Relaxed structures from a DFT study of MoF6 adsorbed on bare W(110)

They can include metastable forms and reference structures, such as a clean host or a free molecule. Learned potentials proposed many of the starting structures, and made any amorphous part.

A slab (F6MoW64), relaxed in r2SCAN+rVV10 with the first 32 atoms held:
71
Lattice="10.9511 0 0 -3.6504 10.3248 0 0 0 28" pbc="T T F"
W 0.913 1.291 5
W 3.65 1.291 5
W 6.388 1.291 5
W 9.126 1.291 5
W 0 3.872 5
W 2.738 3.872 5
W 5.476 3.872 5
W 8.213 3.872 5
W -0.913 6.453 5
W 1.825 6.453 5
W 4.563 6.453 5
W 7.301 6.453 5
W -1.825 9.034 5
W 0.913 9.034 5
W 3.65 9.034 5
W 6.388 9.034 5
W 0 0 7.235
W 2.738 0 7.235
W 5.476 0 7.235
W 8.213 0 7.235
W -0.913 2.581 7.235
W 1.825 2.581 7.235
W 4.563 2.581 7.235
W 7.301 2.581 7.235
W -1.825 5.162 7.235
W 0.913 5.162 7.235
W 3.65 5.162 7.235
W 6.388 5.162 7.235
W -2.738 7.744 7.235
W 0 7.744 7.235
W 2.738 7.744 7.235
W 5.476 7.744 7.235
W 0.908 1.29 9.48
W 3.648 1.287 9.46
W 6.375 1.301 9.477
W 9.12 1.294 9.473
W -0.007 3.876 9.473
W 2.736 3.861 9.486
W 5.462 3.883 9.492
W 8.194 3.886 9.488
W -0.903 6.447 9.476
W 1.834 6.441 9.487
W 4.586 6.447 9.481
W 7.31 6.458 9.468
W -1.825 9.034 9.477
W 0.913 9.031 9.467
W 3.651 9.034 9.469
W 6.39 9.04 9.482
W 8.214 0.006 11.636
W 10.939 0 11.641
W 1.796 2.524 11.609
W 7.323 2.57 11.605
W 10.031 2.583 11.631
W -1.8 5.175 11.622
W -2.728 7.746 11.627
W 0.016 7.748 11.631
W 2.761 7.792 11.605
W 5.482 7.763 11.616
W -0.907 10.302 11.621
W 1.821 10.315 11.609
W 4.519 2.566 11.732
W 3.687 5.141 11.718
W 0.898 5.184 11.679
W 6.388 5.183 11.784
F 2.282 5.185 13.363
F 4.993 2.473 13.728
F 6.176 5.005 13.769
Mo 4.167 4.29 14.294
F 2.74 3.304 14.918
F 3.908 5.925 15.086
F 5.327 3.848 15.682

A slab (F6MoW64), relaxed in r2SCAN+rVV10 with the first 32 atoms held:
71
Lattice="10.9511 0 0 -3.6504 10.3248 0 0 0 28" pbc="T T F"
W 0.913 1.291 5
W 3.65 1.291 5
W 6.388 1.291 5
W 9.126 1.291 5
W 0 3.872 5
W 2.738 3.872 5
W 5.476 3.872 5
W 8.213 3.872 5
W -0.913 6.453 5
W 1.825 6.453 5
W 4.563 6.453 5
W 7.301 6.453 5
W -1.825 9.034 5
W 0.913 9.034 5
W 3.65 9.034 5
W 6.388 9.034 5
W 0 0 7.235
W 2.738 0 7.235
W 5.476 0 7.235
W 8.213 0 7.235
W -0.913 2.581 7.235
W 1.825 2.581 7.235
W 4.563 2.581 7.235
W 7.301 2.581 7.235
W -1.825 5.162 7.235
W 0.913 5.162 7.235
W 3.65 5.162 7.235
W 6.388 5.162 7.235
W -2.738 7.744 7.235
W 0 7.744 7.235
W 2.738 7.744 7.235
W 5.476 7.744 7.235
W 0.906 1.285 9.467
W 3.644 1.299 9.488
W 6.382 1.298 9.474
W 9.121 1.294 9.48
W 0.008 3.864 9.479
W 2.724 3.879 9.51
W 5.46 3.879 9.494
W 8.208 3.873 9.474
W -0.896 6.441 9.478
W 1.839 6.443 9.478
W 4.568 6.459 9.464
W 7.307 6.453 9.475
W -1.825 9.029 9.473
W 0.912 9.034 9.466
W 3.65 9.04 9.473
W 6.388 9.035 9.48
W 5.46 0 11.631
W 8.201 0.011 11.638
W 7.27 2.583 11.639
W 10.032 2.572 11.621
W 9.117 5.15 11.611
W 6.419 5.175 11.617
W -2.734 7.743 11.637
W 0.009 7.753 11.611
W 2.744 7.776 11.619
W 5.496 7.76 11.616
W -3.649 10.322 11.629
W -0.929 10.281 11.604
W 4.58 2.53 11.659
W 1.774 2.579 11.695
W 3.657 5.266 11.738
W 0.956 5.13 11.778
F 3.107 2.636 13.384
F 4.148 4.976 13.722
F 0.481 5.393 13.736
Mo 2.26 4.427 14.334
F 0.98 3.286 15.014
F 2.245 6.037 15.207
F 3.377 3.646 15.607

A slab (F6MoW64), relaxed in r2SCAN+rVV10 with the first 32 atoms held:
71
Lattice="10.9511 0 0 -3.6504 10.3248 0 0 0 28" pbc="T T F"
W 0.913 1.291 5
W 3.65 1.291 5
W 6.388 1.291 5
W 9.126 1.291 5
W 0 3.872 5
W 2.738 3.872 5
W 5.476 3.872 5
W 8.213 3.872 5
W -0.913 6.453 5
W 1.825 6.453 5
W 4.563 6.453 5
W 7.301 6.453 5
W -1.825 9.034 5
W 0.913 9.034 5
W 3.65 9.034 5
W 6.388 9.034 5
W 0 0 7.235
W 2.738 0 7.235
W 5.476 0 7.235
W 8.213 0 7.235
W -0.913 2.581 7.235
W 1.825 2.581 7.235
W 4.563 2.581 7.235
W 7.301 2.581 7.235
W -1.825 5.162 7.235
W 0.913 5.162 7.235
W 3.65 5.162 7.235
W 6.388 5.162 7.235
W -2.738 7.744 7.235
W 0 7.744 7.235
W 2.738 7.744 7.235
W 5.476 7.744 7.235
W 0.912 1.291 9.466
W 3.665 1.281 9.478
W 6.377 1.301 9.511
W 9.116 1.294 9.488
W 0.005 3.873 9.473
W 2.755 3.86 9.478
W 5.485 3.866 9.479
W 8.216 3.879 9.467
W 1.827 6.447 9.475
W -0.914 6.453 9.48
W 4.561 6.458 9.474
W 7.296 6.457 9.48
W -1.831 9.033 9.473
W 0.908 9.027 9.464
W 3.638 9.047 9.494
W 6.379 9.038 9.474
W -0.006 0.015 11.631
W -0.877 2.612 11.604
W 1.819 2.569 11.611
W -1.822 5.162 11.629
W 0.914 5.16 11.637
W 3.659 5.175 11.611
W 6.395 5.171 11.621
W -0.009 7.719 11.616
W 2.736 7.71 11.617
W 5.464 7.772 11.639
W 8.199 7.751 11.637
W -0.941 10.308 11.619
W 8.268 0 11.658
W 7.285 2.63 11.696
W 1.729 10.284 11.739
W 4.607 2.551 11.777
F 7.678 1.355 13.383
F 4.204 2.913 13.735
F 2.168 9.918 13.723
Mo 5.707 1.557 14.333
F 6.357 3.145 15.012
F 4.185 1.037 15.208
F 6.817 0.767 15.606

A slab (F6MoW64), relaxed in r2SCAN+rVV10 with the first 32 atoms held:
71
Lattice="10.9511 0 0 -3.6504 10.3248 0 0 0 28" pbc="T T F"
W 0.913 1.291 5
W 3.65 1.291 5
W 6.388 1.291 5
W 9.126 1.291 5
W 0 3.872 5
W 2.738 3.872 5
W 5.476 3.872 5
W 8.213 3.872 5
W -0.913 6.453 5
W 1.825 6.453 5
W 4.563 6.453 5
W 7.301 6.453 5
W -1.825 9.034 5
W 0.913 9.034 5
W 3.65 9.034 5
W 6.388 9.034 5
W 0 0 7.235
W 2.738 0 7.235
W 5.476 0 7.235
W 8.213 0 7.235
W -0.913 2.581 7.235
W 1.825 2.581 7.235
W 4.563 2.581 7.235
W 7.301 2.581 7.235
W -1.825 5.162 7.235
W 0.913 5.162 7.235
W 3.65 5.162 7.235
W 6.388 5.162 7.235
W -2.738 7.744 7.235
W 0 7.744 7.235
W 2.738 7.744 7.235
W 5.476 7.744 7.235
W 0.917 1.304 9.474
W 3.66 1.281 9.468
W 6.419 1.275 9.485
W 9.135 1.302 9.468
W -0.011 3.88 9.472
W 2.731 3.86 9.457
W 5.467 3.877 9.484
W 8.195 3.888 9.484
W 1.836 6.442 9.483
W 4.558 6.441 9.475
W -0.923 6.459 9.474
W 7.3 6.456 9.482
W -1.828 9.036 9.485
W 0.93 9.019 9.472
W 3.655 9.031 9.47
W 6.39 9.083 9.468
W 2.792 0.014 11.609
W 4.572 2.547 11.614
W -0.912 2.577 11.614
W 1.812 2.563 11.6
W 7.305 2.601 11.615
W 0.866 5.155 11.614
W 9.105 5.2 11.635
W 5.442 7.722 11.569
W 0.005 7.75 11.622
W 1.832 10.309 11.611
W -0.011 0.029 11.668
W 3.6 5.075 11.675
W 2.711 7.736 11.745
W -2.703 7.764 11.68
W 6.392 5.152 11.774
W 8.223 0.002 11.865
F -3.205 9.086 13.281
Mo 4.739 6.709 13.741
F 4.473 10.32 13.742
F 3.563 5.067 13.756
F 6.208 5.332 13.909
F 2.967 7.655 13.892
F 5.677 7.944 14.758

A slab (F6MoW64), relaxed in r2SCAN+rVV10 with the first 32 atoms held:
71
Lattice="10.9511 0 0 -3.6504 10.3248 0 0 0 28" pbc="T T F"
W 0.913 1.291 5
W 3.65 1.291 5
W 6.388 1.291 5
W 9.126 1.291 5
W 0 3.872 5
W 2.738 3.872 5
W 5.476 3.872 5
W 8.213 3.872 5
W -0.913 6.453 5
W 1.825 6.453 5
W 4.563 6.453 5
W 7.301 6.453 5
W -1.825 9.034 5
W 0.913 9.034 5
W 3.65 9.034 5
W 6.388 9.034 5
W 0 0 7.235
W 2.738 0 7.235
W 5.476 0 7.235
W 8.213 0 7.235
W -0.913 2.581 7.235
W 1.825 2.581 7.235
W 4.563 2.581 7.235
W 7.301 2.581 7.235
W -1.825 5.162 7.235
W 0.913 5.162 7.235
W 3.65 5.162 7.235
W 6.388 5.162 7.235
W -2.738 7.744 7.235
W 0 7.744 7.235
W 2.738 7.744 7.235
W 5.476 7.744 7.235
W 3.619 1.259 9.443
W 0.906 1.288 9.464
W 6.385 1.29 9.484
W 9.107 1.303 9.487
W 0.008 3.868 9.492
W 2.736 3.868 9.5
W 5.484 3.875 9.47
W 8.199 3.881 9.474
W -0.886 6.445 9.474
W 1.839 6.438 9.493
W 4.581 6.445 9.475
W 7.314 6.464 9.46
W -1.821 9.024 9.492
W 0.919 9.027 9.493
W 3.653 9.034 9.47
W 6.389 9.045 9.469
W 2.679 0.048 11.635
W 4.549 2.563 11.597
W 9.974 2.56 11.603
W -1.785 5.163 11.611
W -2.73 7.749 11.603
W 2.802 7.713 11.625
W 5.482 7.786 11.613
W -3.642 10.322 11.625
W 1.858 10.296 11.639
W 4.537 10.312 11.633
W 1.857 2.539 11.685
W 0.884 5.182 11.699
W 3.725 5.199 11.742
W 6.455 5.215 11.676
W 0.051 7.69 11.675
W 7.293 2.585 11.775
F 0.24 9.48 13.115
F 1.387 3.834 13.272
Mo 5.279 3.621 13.732
F 6.467 5.253 13.768
F 7.051 2.655 13.914
F 3.791 4.998 13.873
F 4.369 2.381 14.798

A slab (F6MoW64, net moment 0.6 μB), relaxed in r2SCAN+rVV10 with the first 32 atoms held:
71
Lattice="10.9511 0 0 -3.6504 10.3248 0 0 0 28" pbc="T T F"
W 0.913 1.291 5
W 3.65 1.291 5
W 6.388 1.291 5
W 9.126 1.291 5
W 0 3.872 5
W 2.738 3.872 5
W 5.476 3.872 5
W 8.213 3.872 5
W -0.913 6.453 5
W 1.825 6.453 5
W 4.563 6.453 5
W 7.301 6.453 5
W -1.825 9.034 5
W 0.913 9.034 5
W 3.65 9.034 5
W 6.388 9.034 5
W 0 0 7.235
W 2.738 0 7.235
W 5.476 0 7.235
W 8.213 0 7.235
W -0.913 2.581 7.235
W 1.825 2.581 7.235
W 4.563 2.581 7.235
W 7.301 2.581 7.235
W -1.825 5.162 7.235
W 0.913 5.162 7.235
W 3.65 5.162 7.235
W 6.388 5.162 7.235
W -2.738 7.744 7.235
W 0 7.744 7.235
W 2.738 7.744 7.235
W 5.476 7.744 7.235
W 3.619 1.259 9.444
W 0.906 1.288 9.464
W 6.385 1.289 9.484
W 9.107 1.304 9.487
W 0.009 3.867 9.491
W 2.736 3.868 9.501
W 5.485 3.876 9.472
W 8.2 3.881 9.472
W -0.887 6.446 9.473
W 1.839 6.438 9.493
W 4.581 6.446 9.473
W 7.314 6.464 9.459
W -1.821 9.024 9.491
W 0.919 9.027 9.492
W 3.653 9.034 9.469
W 6.389 9.045 9.469
W 2.679 0.047 11.635
W 4.55 2.563 11.599
W 9.975 2.558 11.602
W -1.788 5.162 11.609
W -2.73 7.749 11.603
W 2.799 7.715 11.623
W 5.481 7.783 11.612
W -3.641 10.32 11.625
W 1.858 10.296 11.64
W 4.539 10.311 11.631
W 1.856 2.537 11.687
W 0.883 5.182 11.698
W 3.72 5.2 11.747
W 6.453 5.214 11.676
W 0.049 7.69 11.673
W 7.295 2.579 11.779
F 0.238 9.475 13.114
F 1.376 3.829 13.268
Mo 5.266 3.608 13.743
F 6.463 5.244 13.761
F 7.057 2.627 13.896
F 3.76 5.001 13.854
F 4.386 2.415 14.893

A slab (F6MoW64, net moment 1.2 μB), relaxed in r2SCAN+rVV10 with the first 32 atoms held:
71
Lattice="10.9511 0 0 -3.6504 10.3248 0 0 0 28" pbc="T T F"
W 0.913 1.291 5
W 3.65 1.291 5
W 6.388 1.291 5
W 9.126 1.291 5
W 0 3.872 5
W 2.738 3.872 5
W 5.476 3.872 5
W 8.213 3.872 5
W -0.913 6.453 5
W 1.825 6.453 5
W 4.563 6.453 5
W 7.301 6.453 5
W -1.825 9.034 5
W 0.913 9.034 5
W 3.65 9.034 5
W 6.388 9.034 5
W 0 0 7.235
W 2.738 0 7.235
W 5.476 0 7.235
W 8.213 0 7.235
W -0.913 2.581 7.235
W 1.825 2.581 7.235
W 4.563 2.581 7.235
W 7.301 2.581 7.235
W -1.825 5.162 7.235
W 0.913 5.162 7.235
W 3.65 5.162 7.235
W 6.388 5.162 7.235
W -2.738 7.744 7.235
W 0 7.744 7.235
W 2.738 7.744 7.235
W 5.476 7.744 7.235
W 0.913 1.29 9.466
W 3.667 1.279 9.477
W 6.38 1.304 9.505
W 9.118 1.292 9.488
W 0.005 3.872 9.473
W 2.755 3.859 9.479
W 5.484 3.867 9.477
W 8.215 3.88 9.468
W 1.829 6.446 9.475
W -0.913 6.453 9.48
W 4.559 6.459 9.477
W 7.295 6.456 9.48
W -1.831 9.033 9.47
W 0.91 9.028 9.466
W 3.637 9.045 9.497
W 6.378 9.037 9.473
W -0.002 0.013 11.63
W -0.868 2.612 11.603
W 1.82 2.571 11.613
W -1.823 5.163 11.628
W 0.914 5.157 11.637
W 3.656 5.176 11.613
W 6.394 5.165 11.619
W -0.012 7.714 11.607
W 2.743 7.708 11.628
W 8.197 7.749 11.636
W 5.468 7.775 11.64
W -0.95 10.306 11.614
W 8.269 0.003 11.661
W 7.294 2.628 11.684
W 1.731 10.279 11.748
W 4.601 2.539 11.776
F 7.787 1.389 13.356
F 4.237 2.868 13.729
F 1.98 9.74 13.698
Mo 5.727 1.448 14.321
F 6.401 3.046 15.006
F 4.198 0.967 15.244
F 6.862 0.566 15.495

A slab (F6MoW64, net moment 0.6 μB), relaxed in rev-vdW-DF2 with the first 32 atoms held:
71
Lattice="10.9873 0 0 -3.6624 10.3589 0 0 0 28.0924" pbc="T T F"
W 0.916 1.295 5.016
W 3.662 1.295 5.016
W 6.409 1.295 5.016
W 9.156 1.295 5.016
W 0 3.885 5.016
W 2.747 3.885 5.016
W 5.494 3.885 5.016
W 8.24 3.885 5.016
W -0.916 6.474 5.016
W 1.831 6.474 5.016
W 4.578 6.474 5.016
W 7.325 6.474 5.016
W -1.831 9.064 5.016
W 0.916 9.064 5.016
W 3.662 9.064 5.016
W 6.409 9.064 5.016
W 0 0 7.259
W 2.747 0 7.259
W 5.494 0 7.259
W 8.24 0 7.259
W -0.916 2.59 7.259
W 1.831 2.59 7.259
W 4.578 2.59 7.259
W 7.325 2.59 7.259
W -1.831 5.179 7.259
W 0.916 5.179 7.259
W 3.662 5.179 7.259
W 6.409 5.179 7.259
W -2.747 7.77 7.259
W 0 7.77 7.259
W 2.747 7.77 7.259
W 5.494 7.77 7.259
W 0.915 1.294 9.495
W 3.679 1.285 9.508
W 6.397 1.306 9.535
W 9.147 1.298 9.514
W 0.006 3.886 9.5
W 2.765 3.871 9.506
W 5.503 3.879 9.507
W 8.243 3.892 9.495
W -0.917 6.475 9.508
W 1.833 6.467 9.502
W 4.576 6.479 9.502
W 7.32 6.477 9.508
W -1.836 9.063 9.5
W 0.912 9.057 9.493
W 3.649 9.076 9.522
W 6.399 9.067 9.503
W -0.879 2.622 11.635
W 1.827 2.575 11.643
W 3.673 5.192 11.642
W -0.01 7.742 11.649
W 2.745 7.733 11.648
W -0.002 0.012 11.665
W 8.295 -0.001 11.686
W 7.306 2.637 11.722
W -1.826 5.179 11.662
W 0.918 5.175 11.669
W 6.416 5.189 11.656
W 5.484 7.796 11.674
W 8.226 7.776 11.671
W -0.95 10.339 11.653
W 4.623 2.554 11.81
W 1.738 10.321 11.773
F 7.75 1.385 13.429
F 4.225 2.914 13.776
F 2.098 9.895 13.765
Mo 5.739 1.538 14.391
F 6.377 3.145 15.087
F 4.207 1.034 15.299
F 6.856 0.703 15.639

A slab (F6MoW64, net moment 1.3 μB), relaxed in vdW-DF2 with the first 32 atoms held:
71
Lattice="11.2424 0 0 -3.7475 10.5994 0 0 0 28.7448" pbc="T T F"
W 0.937 1.325 5.133
W 3.747 1.325 5.133
W 6.558 1.325 5.133
W 9.369 1.325 5.133
W 0 3.975 5.133
W 2.811 3.975 5.133
W 5.622 3.975 5.133
W 8.431 3.975 5.133
W -0.937 6.625 5.133
W 1.873 6.625 5.133
W 4.684 6.625 5.133
W 7.495 6.625 5.133
W -1.874 9.274 5.133
W 0.937 9.274 5.133
W 3.747 9.274 5.133
W 6.558 9.274 5.133
W 0 0 7.428
W 2.811 0 7.428
W 5.622 0 7.428
W 8.431 0 7.428
W -0.937 2.65 7.428
W 1.873 2.65 7.428
W 4.684 2.65 7.428
W 7.495 2.65 7.428
W -1.874 5.299 7.428
W 0.937 5.299 7.428
W 3.747 5.299 7.428
W 6.558 5.299 7.428
W -2.811 7.95 7.428
W 0 7.95 7.428
W 2.811 7.95 7.428
W 5.622 7.95 7.428
W 0.938 1.323 9.717
W 3.769 1.314 9.731
W 9.36 1.328 9.742
W 0.007 3.976 9.725
W 2.831 3.959 9.732
W 5.631 3.967 9.73
W 8.434 3.983 9.718
W -0.937 6.625 9.732
W 1.875 6.618 9.726
W 4.683 6.63 9.726
W 7.489 6.628 9.732
W -1.88 9.273 9.722
W 0.933 9.269 9.719
W 6.547 9.278 9.727
W 6.545 1.338 9.765
W 3.732 9.29 9.751
W -0.002 0.012 11.941
W 1.871 2.632 11.916
W -0.888 2.688 11.907
W -1.863 5.303 11.938
W 0.94 5.296 11.947
W 3.759 5.318 11.916
W 6.572 5.312 11.928
W -0.012 7.913 11.926
W 2.803 7.905 11.924
W 8.416 7.957 11.947
W -0.976 10.573 11.918
W 7.482 2.719 11.991
W 5.61 7.978 11.95
W 4.75 10.585 11.964
W 4.732 2.616 12.087
W 1.768 10.546 12.059
F 7.955 1.458 13.73
F 4.362 2.97 14.096
F 2.006 10.23 14.114
Mo 5.967 1.657 14.857
F 6.607 3.352 15.463
F 4.455 1.253 15.924
F 7.135 0.725 16.035

A slab (F6MoW64), relaxed in rev-vdW-DF2 with the first 32 atoms held:
71
Lattice="10.9873 0 0 -3.6624 10.3589 0 0 0 28.0924" pbc="T T F"
W 0.916 1.295 5.016
W 3.662 1.295 5.016
W 6.409 1.295 5.016
W 9.156 1.295 5.016
W 0 3.885 5.016
W 2.747 3.885 5.016
W 5.494 3.885 5.016
W 8.24 3.885 5.016
W -0.916 6.474 5.016
W 1.831 6.474 5.016
W 4.578 6.474 5.016
W 7.325 6.474 5.016
W -1.831 9.064 5.016
W 0.916 9.064 5.016
W 3.662 9.064 5.016
W 6.409 9.064 5.016
W 0 0 7.259
W 2.747 0 7.259
W 5.494 0 7.259
W 8.24 0 7.259
W -0.916 2.59 7.259
W 1.831 2.59 7.259
W 4.578 2.59 7.259
W 7.325 2.59 7.259
W -1.831 5.179 7.259
W 0.916 5.179 7.259
W 3.662 5.179 7.259
W 6.409 5.179 7.259
W -2.747 7.77 7.259
W 0 7.77 7.259
W 2.747 7.77 7.259
W 5.494 7.77 7.259
W 0.91 1.293 9.494
W 3.63 1.264 9.468
W 6.405 1.295 9.514
W 9.135 1.308 9.515
W 0.009 3.881 9.52
W 2.745 3.882 9.528
W 5.502 3.889 9.497
W 8.225 3.894 9.504
W -0.888 6.465 9.503
W 1.845 6.461 9.521
W 4.596 6.466 9.503
W 7.338 6.486 9.487
W -1.826 9.053 9.52
W 0.922 9.058 9.52
W 3.665 9.062 9.498
W 6.41 9.075 9.498
W 4.564 2.571 11.633
W 10.006 2.565 11.636
W -1.793 5.183 11.646
W -2.739 7.773 11.637
W 5.501 7.816 11.647
W 2.685 0.048 11.672
W 1.866 2.548 11.715
W 0.883 5.196 11.732
W 6.477 5.235 11.707
W 0.055 7.716 11.709
W 2.812 7.744 11.658
W 1.867 10.333 11.666
W 4.555 10.347 11.666
W -3.658 10.352 11.66
W 7.312 2.598 11.805
W 3.734 5.213 11.768
F 0.185 9.486 13.186
F 1.35 3.829 13.322
Mo 5.304 3.647 13.776
F 6.5 5.29 13.812
F 3.796 5.018 13.918
F 7.078 2.656 13.959
F 4.391 2.389 14.838

A slab (F6MoW64, net moment 0.5 μB), relaxed in vdW-DF2 with the first 32 atoms held:
71
Lattice="11.2424 0 0 -3.7475 10.5994 0 0 0 28.7448" pbc="T T F"
W 0.937 1.325 5.133
W 3.747 1.325 5.133
W 6.558 1.325 5.133
W 9.369 1.325 5.133
W 0 3.975 5.133
W 2.811 3.975 5.133
W 5.622 3.975 5.133
W 8.431 3.975 5.133
W -0.937 6.625 5.133
W 1.873 6.625 5.133
W 4.684 6.625 5.133
W 7.495 6.625 5.133
W -1.874 9.274 5.133
W 0.937 9.274 5.133
W 3.747 9.274 5.133
W 6.558 9.274 5.133
W 0 0 7.428
W 2.811 0 7.428
W 5.622 0 7.428
W 8.431 0 7.428
W -0.937 2.65 7.428
W 1.873 2.65 7.428
W 4.684 2.65 7.428
W 7.495 2.65 7.428
W -1.874 5.299 7.428
W 0.937 5.299 7.428
W 3.747 5.299 7.428
W 6.558 5.299 7.428
W -2.811 7.95 7.428
W 0 7.95 7.428
W 2.811 7.95 7.428
W 5.622 7.95 7.428
W 0.942 1.319 9.727
W 3.71 1.301 9.682
W 6.545 1.332 9.74
W 9.347 1.342 9.738
W 0.012 3.97 9.747
W 5.63 3.982 9.731
W 8.414 3.984 9.726
W -0.909 6.615 9.728
W 1.879 6.615 9.746
W 4.698 6.616 9.726
W 7.505 6.638 9.712
W 0.932 9.27 9.745
W 3.748 9.27 9.711
W 6.554 9.289 9.713
W 2.809 3.973 9.761
W -1.867 9.262 9.752
W 5.663 0.019 11.901
W 4.667 2.634 11.935
W 10.229 2.62 11.911
W -1.852 5.297 11.915
W 8.395 7.934 11.89
W 2.836 7.968 11.929
W 5.612 7.999 11.913
W 4.681 10.589 11.935
W 7.476 10.589 11.933
W 2.754 0.036 11.982
W 1.92 2.581 11.992
W 0.884 5.334 12.006
W 3.794 5.367 12.04
W 6.617 5.356 11.984
W 0.07 7.904 12.008
W 7.5 2.647 12.095
F 1.345 3.894 13.609
F -0.46 9.289 13.623
Mo 5.381 3.697 14.143
F 6.615 5.376 14.125
F 3.846 5.134 14.221
F 7.223 2.69 14.276
F 4.475 2.473 15.308
